Relaxed surfaces of CsAsTeO6 (Imma)

Miller indices refer to the conventional cell with roughly a = 7.1 Å, b = 6.9 Å, c = 9.9 Å. A slab's termination, or an adsorbate's site, needn't be the most stable one. Unless it was free, the lattice is the bulk crystal's, which may come from another functional.

A (010) slab (6 As, 6 Cs, 36 O and 6 Te atoms), relaxed in r2SCAN with the first 24 atoms held:
54
Lattice="7.1454 0 0 0 9.8679 0 0 0 26.6106" pbc="T T F"
O 1.339 1.24 11.6
O 5.806 1.24 11.6
O 2.233 3.694 11.6
O 4.912 3.694 11.6
As 0 0 11.907
As 3.573 4.934 11.907
O 2.233 6.174 12.213
O 4.912 6.174 12.213
O 1.339 8.628 12.213
O 5.806 8.628 12.213
O 0 0.609 13.612
Cs 3.573 1.321 13.612
Cs 0 3.613 13.612
O 3.573 4.325 13.612
O 0 6.622 13.612
Te 1.786 7.401 13.612
Te 5.359 7.401 13.612
O 3.573 8.18 13.612
O 2.233 6.174 15.01
O 4.912 6.174 15.01
O 1.339 8.628 15.01
O 5.806 8.628 15.01
As 0 0 15.317
As 3.573 4.934 15.317
O 3.572 5.839 7.479
O 0.001 8.963 7.479
As 0 0.181 8.659
O 1.395 1.209 8.744
O 5.75 1.208 8.743
O 2.178 3.725 8.744
O 4.968 3.726 8.743
As 3.573 4.753 8.659
Cs 0.002 6.237 10.014
Cs 3.571 8.564 10.014
O 3.572 1.72 10.126
O 0.001 3.214 10.126
Te 1.786 2.467 10.218
Te 5.359 2.467 10.217
O 3.573 5.571 10.179
O 7.145 9.231 10.179
O 1.297 1.275 15.445
O 2.276 3.659 15.445
O 5.776 1.219 15.577
O 4.942 3.715 15.577
O 3.522 1.605 16.744
O 0.051 3.329 16.744
Te 1.786 2.467 16.893
Te 5.359 2.467 16.943
O 3.519 5.367 17.024
O 0.054 9.435 17.024
Cs 0.148 6.226 17.255
Cs 3.424 8.576 17.255
O 1.154 1.267 18.207
O 2.418 3.667 18.207

A (011) slab (8 As, 8 Cs, 48 O and 8 Te atoms), relaxed in r2SCAN:
72
Lattice="6.9812 0 0 -0.3321 12.2776 0 0 0 27.6014" pbc="T T F"
As 6.972 0.033 8.336
Cs 0.062 4.305 8.699
Cs 3.205 9.776 8.667
O 6.582 10.673 9.037
O 1.302 0.84 9.147
O 5.53 0.79 9.06
O 1.632 6.92 9.071
O 4.129 4.973 9.385
O 4.281 6.381 9.472
O 5.358 8.772 10.437
O 3.365 0.432 10.482
O 2.093 2.806 10.493
O 4.861 2.895 10.618
O 1.134 9.065 10.572
O 6.591 6.431 10.761
Te 1.437 7.133 10.855
Te 6.615 10.156 10.943
As 1.7 1.014 10.96
Te 5.125 1.002 10.962
Te 3.403 4.102 11.109
As 4.949 7.048 11.163
O 5.137 11.373 11.248
O -0.042 1.535 11.322
O 1.875 5.26 11.329
O 0.945 11.531 11.285
O 3.242 7.719 11.369
O 4.55 5.416 11.905
O 2.041 1.194 12.731
O 4.701 1.157 12.794
O 1.058 7.483 12.758
O 5.282 7.584 12.826
O 6.667 9.784 12.825
O 3.297 3.504 12.908
Cs 6.862 3.939 13.117
Cs 3.053 10.139 13.091
As 3.306 1.922 13.829
As 6.682 8.185 13.772
Cs 3.126 6.169 14.485
Cs 6.603 12.246 14.51
O 6.691 6.604 14.693
O 3.32 0.324 14.777
O 4.706 2.524 14.775
O 1.949 2.625 14.843
O 5.287 8.951 14.808
O 0.966 8.914 14.871
O 5.438 4.692 15.696
O 6.746 2.389 16.232
O 1.131 4.848 16.272
O 3.049 8.573 16.279
O 1.73 10.855 16.317
As 5.039 3.06 16.438
O 4.519 11.012 16.353
Te 6.585 6.006 16.493
As 1.307 9.094 16.641
Te 4.863 9.106 16.64
Te 1.569 2.975 16.746
Te 3.041 12.229 16.659
O 3.397 3.677 16.841
O 1.873 1.043 17.029
O 5.127 7.212 16.983
O 0.914 7.302 17.108
O 6.623 9.676 17.119
O 4.63 1.336 17.164
O 5.707 3.727 18.13
O 5.859 5.135 18.217
O 1.374 3.187 18.53
O 1.705 9.268 18.454
O 4.458 9.318 18.541
O 3.074 11.713 18.564
Cs 6.783 0.332 18.935
Cs 2.945 5.803 18.902
As 3.016 10.074 19.265

A (010) slab (12 As, 12 Cs, 72 O and 12 Te atoms), relaxed in r2SCAN with the first 36 atoms held:
108
Lattice="9.8679 0 0 0 14.2907 0 0 0 25.2121" pbc="T T F"
O 0.609 0 11.6
Cs 3.613 0 11.6
O 6.622 0 11.6
Te 7.401 1.786 11.6
Cs 1.321 3.573 11.6
O 4.325 3.573 11.6
O 8.18 3.573 11.6
Te 7.401 5.359 11.6
O 0.609 7.145 11.6
Cs 3.613 7.145 11.6
O 6.622 7.145 11.6
Te 7.401 8.932 11.6
Cs 1.321 10.718 11.6
O 4.325 10.718 11.6
O 8.18 10.718 11.6
Te 7.401 12.504 11.6
O 8.628 1.339 12.999
O 6.174 2.233 12.999
O 6.174 4.912 12.999
O 8.628 5.806 12.999
O 8.628 8.485 12.999
O 6.174 9.379 12.999
O 6.174 12.058 12.999
O 8.628 12.951 12.999
As 0 0 13.305
As 4.934 3.573 13.305
As 0 7.145 13.305
As 4.934 10.718 13.305
O 1.24 1.339 13.612
O 3.694 2.233 13.612
O 3.694 4.912 13.612
O 1.24 5.806 13.612
O 1.24 8.485 13.612
O 3.694 9.379 13.612
O 3.694 12.058 13.612
O 1.24 12.951 13.612
O 3.06 7.51 7.426
O 1.874 10.354 7.426
Cs 6.494 0.015 8.108
Cs 8.308 3.557 8.108
O 9.49 0.073 8.156
O 5.312 3.5 8.156
O 9.495 7.07 8.189
Cs 6.295 7.167 8.163
Cs 8.507 10.697 8.163
O 5.306 10.793 8.189
Te 2.467 1.786 8.312
Te 2.376 5.259 8.255
Te 2.558 12.605 8.255
O 1.464 3.591 8.408
Te 2.467 8.932 8.377
O 3.47 14.272 8.408
O 3.731 5.019 9.537
O 1.203 12.844 9.537
O 1.15 8.651 9.617
O 3.784 9.212 9.617
O 1.344 1.249 9.706
O 3.59 2.323 9.706
O 1.449 6.006 9.698
O 3.485 11.857 9.698
As 9.825 0.001 9.825
As 4.977 3.572 9.825
As 9.792 7.112 9.859
As 5.01 10.752 9.859
O 8.623 1.369 10.193
O 6.179 2.204 10.193
O 6.21 4.92 10.166
O 8.656 5.728 10.199
O 8.572 8.456 10.165
O 6.23 9.408 10.165
O 6.146 12.136 10.199
O 8.592 12.944 10.166
O 3.198 0.007 15.026
O 9.192 0.01 15.013
Te 2.467 1.786 14.995
O 1.736 3.565 15.026
O 5.609 3.562 15.013
Te 2.481 5.402 15.006
O 3.302 7.144 14.981
O 9.198 7.126 14.979
Te 2.467 8.932 15.027
O 1.632 10.719 14.981
O 5.603 10.738 14.979
Te 2.453 12.461 15.006
Cs 8.595 3.627 15.474
Cs 6.207 14.236 15.474
Cs 6.225 7.151 16.211
Cs 8.577 10.712 16.211
O 3.74 4.902 16.418
O 1.296 5.788 16.431
O 1.251 8.434 16.407
O 3.683 9.429 16.407
O 3.638 12.075 16.431
O 1.194 12.962 16.418
As 0.139 0.063 16.516
O 1.231 1.409 16.468
O 3.703 2.164 16.468
As 4.795 3.51 16.516
As 0.003 7.084 16.587
As 4.931 10.779 16.587
O 8.888 5.893 17.329
O 5.914 11.971 17.329
O 8.722 0.904 17.445
O 6.08 2.669 17.445
O 8.977 8.17 17.54
O 5.825 9.694 17.54
O 5.719 4.159 17.84
O 9.083 13.705 17.84

A (121) slab (8 As, 8 Cs, 48 O and 8 Te atoms), relaxed in r2SCAN with the first 29 atoms held:
72
Lattice="6.9812 0 0 -3.3175 11.7229 0 0 0 28.0287" pbc="T T F"
O 3.936 10.051 12.123
O -0.993 8.545 12.333
O 1.793 8.461 12.276
Cs 3.711 2.364 12.385
O 0.284 6.296 12.696
As 0.325 4.447 12.779
As -1.334 10.309 12.779
Te 2.157 10.309 12.779
O 0.366 2.599 12.861
O 1.643 0.349 13.224
Cs 3.92 6.53 13.172
O 5.838 0.433 13.281
O 0.378 10.566 13.434
O 1.737 4.62 13.962
O -0.939 4.603 14.066
Te 0.321 1.281 14.248
O -1.736 9.682 14.429
O 2.57 9.665 14.533
O 3.929 3.718 15.061
O 1.786 2.128 15.214
O 5.981 2.212 15.271
Cs 0.387 7.755 15.323
O -3.04 11.686 15.634
Te 2.15 3.976 15.717
As 5.64 3.976 15.717
As 3.982 9.837 15.717
O 4.023 7.989 15.799
Cs 3.913 0.197 16.11
O 5.3 5.739 16.162
Te 3.638 3.945 7.864
O 4.98 5.433 8.069
O 2.448 5.457 8.199
O -1.031 10.859 8.708
O 1.322 11.295 8.724
Cs 3.678 8.636 8.923
O 4.993 3.226 9.167
O 0.285 4.674 9.232
O 2.431 3.285 9.263
As 0.235 10.628 9.839
Cs 0.209 1.177 9.901
As 1.938 4.955 9.892
Te 5.521 4.967 9.871
O 0.411 8.877 9.857
O 1.679 6.703 10.314
O -1.145 6.817 10.348
O 3.723 5.234 10.52
O -0.928 10.999 11.145
O 1.689 10.957 11.055
Te 0.337 7.613 11.314
O 1.596 4.28 11.51
O -1.073 4.264 11.603
O 2.541 5.819 16.306
O 0.373 4.279 16.383
O -1.552 10 16.796
O 2.76 10.033 17.097
Te 4.036 6.675 17.223
O 5.235 3.306 17.358
O 2.603 3.295 17.452
O -1.457 7.507 18.111
O 0.65 8.808 18.072
O 2.693 7.534 18.339
Te -1.083 9.465 18.526
As 4.005 3.628 18.64
As 2.44 9.254 18.639
O 4.004 5.392 18.664
O -0.602 11.074 19.176
Cs 0.535 5.309 19.286
O 4.204 9.47 19.362
Cs 0.27 0.963 19.737
O 2.853 3.171 19.817
O 5.203 3.199 19.782
O 1.938 10.067 19.959

A (121) slab (8 As, 8 Cs, 48 O and 8 Te atoms), relaxed in r2SCAN with the first 29 atoms held:
72
Lattice="6.9812 0 0 -3.3175 11.7229 0 0 0 28.0287" pbc="T T F"
O 3.936 10.051 12.123
O -0.993 8.545 12.333
O 1.793 8.461 12.276
Cs 3.711 2.364 12.385
O 0.284 6.296 12.696
As 0.325 4.447 12.779
As -1.334 10.309 12.779
Te 2.157 10.309 12.779
O 0.366 2.599 12.861
O 1.643 0.349 13.224
Cs 3.92 6.53 13.172
O 5.838 0.433 13.281
O 0.378 10.566 13.434
O 1.737 4.62 13.962
O -0.939 4.603 14.066
Te 0.321 1.281 14.248
O -1.736 9.682 14.429
O 2.57 9.665 14.533
O 3.929 3.718 15.061
O 1.786 2.128 15.214
O 5.981 2.212 15.271
Cs 0.387 7.755 15.323
O -3.04 11.686 15.634
Te 2.15 3.976 15.717
As 5.64 3.976 15.717
As 3.982 9.837 15.717
O 4.023 7.989 15.799
Cs 3.913 0.197 16.11
O 5.3 5.739 16.162
Te 3.638 3.945 7.864
O 4.98 5.433 8.069
O 2.448 5.456 8.199
O -1.038 10.85 8.709
O 1.321 11.298 8.727
Cs 3.675 8.638 8.918
O 4.993 3.226 9.168
O 0.285 4.674 9.233
O 2.431 3.285 9.263
As 0.231 10.627 9.836
Cs 0.208 1.175 9.897
As 1.938 4.955 9.892
Te 5.52 4.967 9.872
O 0.415 8.876 9.858
O 1.679 6.702 10.314
O -1.145 6.817 10.348
O 3.723 5.234 10.52
O -0.927 10.999 11.146
O 1.688 10.957 11.056
Te 0.338 7.613 11.314
O 1.596 4.28 11.51
O -1.073 4.264 11.604
O 2.54 5.82 16.304
O 0.373 4.279 16.383
O -1.553 10.003 16.8
O 2.757 10.033 17.095
Te 4.034 6.673 17.222
O 5.235 3.306 17.358
O 2.603 3.298 17.451
O -1.458 7.506 18.114
O 0.649 8.806 18.073
O 2.692 7.534 18.338
Te -1.085 9.457 18.527
As 4.008 3.628 18.645
As 2.441 9.254 18.636
O 4.002 5.393 18.664
O -0.599 11.058 19.192
Cs 0.538 5.311 19.291
O 4.198 9.473 19.357
Cs 0.288 0.994 19.66
O 2.85 3.168 19.813
O 5.212 3.21 19.782
O 1.934 10.071 19.953

A (112) slab (6 As, 6 Cs, 36 O and 6 Te atoms), relaxed in r2SCAN with the first 24 atoms held:
54
Lattice="6.9812 0 0 -0.325 9.8726 0 0 0 26.9662" pbc="T T F"
O 4.657 6.04 11.749
O 5.4 8.423 11.679
O 1.094 8.508 11.741
O 1.87 5.951 11.799
Te 3.335 4.707 12.12
As -0.318 9.643 12.12
O 4.8 3.462 12.441
O 5.577 0.905 12.499
O 2.013 3.374 12.491
O 1.271 0.99 12.561
O 3.384 1.48 13.799
Cs 3.277 8.354 13.802
O 6.622 8.884 13.807
As 1.673 2.181 13.864
Te 5.164 2.181 13.864
O -0.038 2.883 13.93
O 3.38 5.351 13.922
Cs 6.725 5.881 13.927
O 1.333 0.989 15.238
O 2.075 3.372 15.167
O 4.751 3.457 15.23
O 5.527 0.9 15.287
As 3.339 4.592 15.609
Te -0.314 9.528 15.609
O 3.392 3.923 7.599
O 1.332 1.346 8.305
Te -0.153 9.832 8.575
As 3.349 4.953 8.825
O 1.232 8.486 8.922
O 1.893 5.886 8.976
O 4.716 5.919 9.062
O 5.347 8.37 9.057
Cs -0.072 3.545 9.871
Cs 3.575 0.939 10.088
O 3.282 3.994 10.321
As 5.05 7.272 10.338
O 0.01 0.525 10.449
O 6.737 6.487 10.396
Te 1.489 7.249 10.355
O 3.278 7.838 10.444
O 2.233 6.066 15.833
O 5.384 8.012 15.787
O 4.849 5.514 16.129
O 1.206 8.251 16.109
As 5.185 6.888 17.038
O 6.802 0.049 17.377
Cs 6.83 3.057 17.369
O 3.108 4.286 17.504
Te 1.664 6.922 17.477
Cs 3.379 0.613 17.608
O 6.683 6.358 17.689
O 3.878 7.331 17.971
O 1.99 4.95 18.111
O 1.585 7.911 18.963
